Relaxed structures: Im-3m Nb(100) on Pnma Cs2S(001)

13 cells of Nb(100) on 3 of Cs2S(001), with [03-1] along [1-10]; the film is strained by +0.8% and −4.4% in the plane and +2.3% along its normal. The learned potential PET-MAD placed the film on the substrate, for up to three pairs of terminations. DFT then relaxed up to 6 Å on each side of the interface, with the rest of the substrate held and the rest of the film rigid, and the same atoms of each slab alone.

The strained slab of Im-3m Nb(100) alone (Nb91), relaxed in r2SCAN+rVV10:
91
Lattice="5.354 8.469 0 -10.7079 8.469 0 0 0 23.04" pbc="T T F"
Nb -0.834 4.286 6.62
Nb -5.364 4.937 6.62
Nb 1.637 6.24 6.62
Nb -2.893 6.891 6.62
Nb -7.423 7.543 6.62
Nb 4.108 8.194 6.62
Nb -0.422 8.846 6.62
Nb -4.952 9.497 6.62
Nb -9.482 10.149 6.62
Nb 2.049 10.8 6.62
Nb -2.481 11.452 6.62
Nb -7.011 12.103 6.62
Nb -4.54 14.057 6.62
Nb -1.04 2.007 8.146
Nb 1.431 3.961 8.146
Nb -3.1 4.613 8.146
Nb -0.629 6.567 8.146
Nb -5.159 7.218 8.146
Nb -9.689 7.87 8.146
Nb 1.843 8.521 8.146
Nb -2.688 9.173 8.146
Nb -7.218 9.824 8.146
Nb -0.217 11.127 8.146
Nb -4.747 11.779 8.146
Nb -2.276 13.733 8.146
Nb -6.806 14.385 8.146
Nb -0.834 4.288 9.82
Nb -5.365 4.939 9.82
Nb 1.637 6.242 9.82
Nb -2.893 6.894 9.82
Nb -7.424 7.545 9.82
Nb 4.108 8.196 9.82
Nb -0.422 8.848 9.82
Nb -4.953 9.499 9.82
Nb -9.483 10.151 9.82
Nb 2.049 10.802 9.82
Nb -2.482 11.454 9.82
Nb -7.012 12.105 9.82
Nb -4.541 14.06 9.82
Nb -1.039 2.008 11.518
Nb 1.432 3.962 11.518
Nb -3.098 4.614 11.518
Nb -0.627 6.568 11.518
Nb -5.157 7.22 11.518
Nb -9.688 7.871 11.518
Nb 1.844 8.523 11.518
Nb -2.686 9.174 11.518
Nb -7.217 9.825 11.518
Nb -0.215 11.129 11.518
Nb -4.745 11.78 11.518
Nb -2.274 13.734 11.518
Nb -6.805 14.386 11.518
Nb -0.832 4.288 13.206
Nb -5.362 4.939 13.206
Nb 1.639 6.242 13.206
Nb -2.891 6.894 13.206
Nb -7.421 7.545 13.206
Nb 4.11 8.197 13.206
Nb -0.42 8.848 13.206
Nb -4.95 9.5 13.206
Nb -9.481 10.151 13.206
Nb 2.051 10.803 13.206
Nb -2.479 11.454 13.206
Nb -7.01 12.105 13.206
Nb -4.538 14.06 13.206
Nb -1.039 2.006 14.885
Nb 1.432 3.961 14.885
Nb -3.098 4.612 14.885
Nb -0.627 6.566 14.885
Nb -5.157 7.218 14.885
Nb -9.688 7.869 14.885
Nb 1.844 8.521 14.885
Nb -2.686 9.172 14.885
Nb -7.216 9.824 14.885
Nb -0.215 11.127 14.885
Nb -4.745 11.778 14.885
Nb -2.274 13.732 14.885
Nb -6.805 14.384 14.885
Nb -0.834 4.283 16.413
Nb -5.364 4.934 16.413
Nb 1.637 6.237 16.413
Nb -2.893 6.889 16.413
Nb -7.423 7.54 16.413
Nb 4.108 8.192 16.413
Nb -0.422 8.843 16.413
Nb -4.952 9.495 16.413
Nb -9.483 10.146 16.413
Nb 2.049 10.798 16.413
Nb -2.481 11.449 16.413
Nb -7.011 12.1 16.413
Nb -4.541 14.055 16.413
